Relaxed surfaces of BaSiAg2O4 (I222)

Miller indices refer to the conventional cell with roughly a = 5.6 Å, b = 5.8 Å, c = 7.1 Å. A slab's termination, or an adsorbate's site, needn't be the most stable one. Unless it was free, the lattice is the bulk crystal's, which may come from another functional.

A (100) slab (8 Ag, 4 Ba, 16 O and 4 Si atoms), relaxed in r2SCAN:
32
Lattice="5.8061 0 0 0 6.9167 0 0 0 26.519" pbc="T T F"
O 0.833 2.326 8.025
O 4.973 4.591 8.025
Ag 2.846 2.103 8.758
Ag 2.96 4.814 8.758
Ba 0 0 8.935
Si 0 3.458 8.859
O 4.737 2.581 9.806
O 1.069 4.335 9.806
O 1.929 0.921 10.834
O 3.877 5.996 10.834
Si 2.903 0 11.788
Ag 5.794 1.561 11.78
Ba 2.903 3.458 11.814
Ag 0.012 5.356 11.78
O 3.833 0.964 12.751
O 1.973 5.953 12.751
O 0.93 2.495 13.768
O 4.876 4.422 13.768
Ba 0 0 14.705
Ag 2.891 1.898 14.739
Si 0 3.458 14.731
Ag 2.915 5.019 14.739
O 4.832 2.538 15.685
O 0.974 4.379 15.685
O 1.834 0.877 16.713
O 3.972 6.04 16.713
Ba 2.903 3.458 17.584
Si 2.903 0 17.66
Ag 5.749 1.356 17.761
Ag 0.057 5.561 17.761
O 3.736 1.133 18.494
O 2.07 5.784 18.494

A (001) slab (6 Ag, 3 Ba, 12 O and 3 Si atoms), relaxed in r2SCAN:
24
Lattice="5.8061 0 0 0 5.8643 0 0 0 25.8252" pbc="T T F"
Ag 0 2.932 8.274
O 1.834 2.007 8.573
O 3.972 3.857 8.573
Si 2.903 2.932 9.415
Ba 0 0 9.539
O 3.813 1.93 10.383
O 1.993 3.934 10.383
Ag 2.903 0 11.054
Ag 0 2.932 11.295
O 0.935 0.96 11.963
O 4.871 4.904 11.963
Si 0 0 12.913
Ba 2.903 2.932 12.913
O 4.871 0.96 13.863
O 0.935 4.904 13.863
Ag 0 2.932 14.53
Ag 2.903 0 14.771
O 1.993 1.93 15.442
O 3.813 3.934 15.442
Ba 0 0 16.286
Si 2.903 2.932 16.41
O 3.972 2.007 17.252
O 1.834 3.857 17.252
Ag 0 2.932 17.551

A (100) slab (8 Ag, 4 Ba, 16 O and 4 Si atoms), relaxed in r2SCAN:
32
Lattice="5.8643 0 0 0 6.9167 0 0 0 26.402" pbc="T T F"
O 5.028 2.32 8.01
O 0.836 4.597 8.01
Ag 3.011 2.1 8.772
Si 0 3.458 8.823
Ag 2.854 4.817 8.772
Ba 0 0 8.981
O 1.076 2.588 9.781
O 4.789 4.329 9.781
O 3.929 0.911 10.797
O 1.936 6.006 10.797
Si 2.932 0 11.73
Ag 0.007 1.875 11.715
Ag 5.858 5.041 11.715
Ba 2.932 3.458 11.855
O 1.995 0.964 12.695
O 3.869 5.953 12.695
O 4.927 2.495 13.707
O 0.937 4.422 13.707
Ba 0 0 14.547
Ag 2.939 1.583 14.687
Si 0 3.458 14.672
Ag 2.926 5.334 14.687
O 0.996 2.548 15.605
O 4.868 4.369 15.605
O 4.008 0.87 16.621
O 1.857 6.047 16.621
Ba 2.932 3.458 17.421
Si 2.932 0 17.579
Ag 0.079 1.358 17.63
Ag 5.786 5.558 17.63
O 2.096 1.139 18.392
O 3.768 5.778 18.392

A (101) slab (12 Ag, 6 Ba, 24 O and 6 Si atoms), relaxed in r2SCAN with the first 18 atoms held:
48
Lattice="5.8061 0 0 0 9.0681 0 0 0 29.2189" pbc="T T F"
Ba 2.903 0.742 12.373
Ba 0 5.276 12.373
O 3.849 3.282 13.266
O 0.946 7.816 13.266
Ag 0 2.194 13.604
Ag 2.903 6.728 13.604
O 4.86 0.187 14.486
O 1.957 4.721 14.486
Si 2.903 3.38 14.609
Si 0 7.914 14.609
O 1.957 2.038 14.733
O 4.86 6.572 14.733
Ag 2.903 0.031 15.615
Ag 0 4.565 15.615
O 3.849 3.477 15.953
O 0.946 8.011 15.953
Ba 0 1.483 16.846
Ba 2.903 6.017 16.846
Ba 0.005 9.036 8.217
O 0.863 2.322 8.76
O 3.939 7.27 8.781
Ag 5.684 5.991 9.218
Ag 2.881 1.911 9.265
Si 2.888 7.217 10.049
O 1.896 8.543 9.96
O 4.735 1.335 10.196
Si 0.03 2.597 10.153
O 5.018 3.995 10.189
O 1.895 5.908 10.158
Ag 2.872 4.07 11.078
Ag 5.798 8.337 11.234
O 3.792 7.288 11.442
O 1.03 2.523 11.455
O 0.889 4.005 17.777
O 3.933 8.77 17.764
Ag 2.895 2.956 17.985
Ag 5.775 7.223 18.141
O 1.832 0.89 19.023
O 2.115 7.298 19.03
O 4.798 5.385 19.061
Si 2.933 8.696 19.066
Si 5.791 4.076 19.169
O 4.799 2.75 19.259
Ag 5.784 0.314 19.954
Ag 2.78 5.302 20.001
O 1.036 4.023 20.438
O 3.766 8.971 20.458
Ba 2.908 2.257 21.002
